Relaxed crystal structures

Li6Gd2UN6 (P-31m), relaxed in r2SCAN:
{"group": "P-31m", "cell": {"a": 6.059, "c": 5.453}, "sites": [["Li", "6k", 0.3248, 0, 0.3949], ["Gd", "2c", "1/3", "2/3", 0], ["U", "1a", 0, 0, 0], ["N", "6k", 0.3065, 0, 0.7737]]}

LiUN2 (I41/amd), relaxed in r2SCAN:
{"group": "I4_1/amd", "origin": 1, "cell": {"a": 4.389, "c": 11.106}, "sites": [["U", "4a", 0, 0, 0], ["Li", "4b", 0, 0, 0.5], ["N", "8e", 0, 0, 0.2082]]}

MnU2N4 (I4/mmm), relaxed in r2SCAN:
{"group": "I4/mmm", "cell": {"a": 3.802, "c": 11.703}, "sites": [["U", "4e", 0, 0, 0.3545], ["Mn", "2a", 0, 0, 0], ["N", "4c", 0, 0.5, 0], ["N", "4d", 0, 0.5, 0.25]]}

MnU4N8 (I4/mmm), relaxed in r2SCAN:
{"group": "I4/mmm", "cell": {"a": 3.77, "c": 22.188}, "sites": [["U", "4e", 0, 0, 0.4226], ["U", "4e", 0, 0, 0.1919], ["Mn", "2a", 0, 0, 0], ["N", "4c", 0, 0.5, 0], ["N", "8g", 0, 0.5, 0.1303], ["N", "4d", 0, 0.5, 0.25]]}

MnThU3N8 (I4mm), relaxed in r2SCAN:
{"group": "I4mm", "cell": {"a": 3.79, "c": 22.777}, "sites": [["Mn", "2a", 0, 0, 0], ["Th", "2a", 0, 0, 0.5876], ["U", "2a", 0, 0, 0.2012], ["U", "2a", 0, 0, 0.8158], ["U", "2a", 0, 0, 0.4292], ["N", "4b", 0, 0.5, -0.002], ["N", "4b", 0, 0.5, 0.1477], ["N", "4b", 0, 0.5, 0.2625], ["N", "4b", 0, 0.5, 0.3773]]}

MnPaU3N8 (I4mm), relaxed in r2SCAN:
{"group": "I4mm", "cell": {"a": 3.779, "c": 22.337}, "sites": [["Mn", "2a", 0, 0, 0], ["Pa", "2a", 0, 0, 0.5796], ["U", "2a", 0, 0, 0.1943], ["U", "2a", 0, 0, 0.8103], ["U", "2a", 0, 0, 0.4241], ["N", "4b", 0, 0.5, 0.001], ["N", "4b", 0, 0.5, 0.1356], ["N", "4b", 0, 0.5, 0.2532], ["N", "4b", 0, 0.5, 0.3714]]}

Mn2ThU7N16 (Amm2), relaxed in r2SCAN:
{"group": "Amm2", "cell": {"a": 5.353, "b": 5.352, "c": 22.439}, "sites": [["Mn", "2a", 0, 0, 0.0007], ["Mn", "2b", 0.5, 0, 0.5], ["Th", "2a", 0, 0, 0.5788], ["U", "2b", 0.5, 0, 0.0872], ["U", "2a", 0, 0, 0.1973], ["U", "2b", 0.5, 0, 0.6973], ["U", "2a", 0, 0, 0.8128], ["U", "2b", 0.5, 0, 0.3127], ["U", "2a", 0, 0, 0.4245], ["U", "2b", 0.5, 0, 0.9283], ["N", "8f", 0.2531, 0.2456, -0.0009], ["N", "8f", 0.2593, 0.2417, 0.1388], ["N", "8f", 0.2495, 0.2503, 0.2557], ["N", "8f", 0.2507, 0.2494, 0.3732]]}

Mn2ThU7N16 (P4/mmm), relaxed in r2SCAN:
{"group": "P4/mmm", "cell": {"a": 3.778, "c": 22.417}, "sites": [["Th", "1c", 0.5, 0.5, 0], ["Mn", "2g", 0, 0, 0.0746], ["U", "2h", 0.5, 0.5, 0.1547], ["U", "2g", 0, 0, 0.268], ["U", "2h", 0.5, 0.5, 0.3838], ["U", "1b", 0, 0, 0.5], ["N", "4i", 0, 0.5, 0.0779], ["N", "4i", 0, 0.5, 0.2071], ["N", "4i", 0, 0.5, 0.3248], ["N", "4i", 0, 0.5, 0.4416]]}

Mn2ThU7N16 (P4mm), relaxed in r2SCAN:
{"group": "P4mm", "cell": {"a": 3.777, "c": 22.483}, "sites": [["Mn", "1a", 0, 0, 0], ["Mn", "1b", 0.5, 0.5, 0.4893], ["Th", "1a", 0, 0, 0.5786], ["U", "1a", 0, 0, 0.1889], ["U", "1a", 0, 0, 0.4179], ["U", "1a", 0, 0, 0.8099], ["U", "1b", 0.5, 0.5, 0.0763], ["U", "1b", 0.5, 0.5, 0.3037], ["U", "1b", 0.5, 0.5, 0.6938], ["U", "1b", 0.5, 0.5, 0.9237], ["N", "2c", 0.5, 0, 0], ["N", "2c", 0.5, 0, 0.1287], ["N", "2c", 0.5, 0, 0.2469], ["N", "2c", 0.5, 0, 0.3641], ["N", "2c", 0.5, 0, 0.4872], ["N", "2c", 0.5, 0, 0.6396], ["N", "2c", 0.5, 0, 0.7561], ["N", "2c", 0.5, 0, 0.8728]]}

MnU4N8 (P-1), relaxed in r2SCAN:
{"group": "P-1", "cell": {"a": 3.789, "b": 6.327, "c": 7.987, "alpha": 77.81, "beta": 78.56, "gamma": 74.73}, "sites": [["Mn", "1a", 0, 0, 0], ["U", "2i", 0.2291, 0.3525, 0.178], ["U", "2i", 0.3753, 0.7908, 0.4156], ["N", "2i", 0.1743, 0.6737, 0.9964], ["N", "2i", 0.1977, 0.1513, 0.4718], ["N", "2i", 0.3343, 0.9948, 0.1727], ["N", "2i", 0.378, 0.5559, 0.6655]]}

MnU4N8 (P4/mmm), relaxed in r2SCAN:
{"group": "P4/mmm", "cell": {"a": 3.769, "c": 22.201}, "sites": [["U", "1c", 0.5, 0.5, 0], ["Mn", "2g", 0, 0, 0.0678], ["U", "2h", 0.5, 0.5, 0.1516], ["U", "2g", 0, 0, 0.2657], ["U", "2h", 0.5, 0.5, 0.3826], ["U", "1b", 0, 0, 0.5], ["N", "4i", 0, 0.5, 0.0709], ["N", "4i", 0, 0.5, 0.2036], ["N", "4i", 0, 0.5, 0.3227], ["N", "4i", 0, 0.5, 0.4409]]}
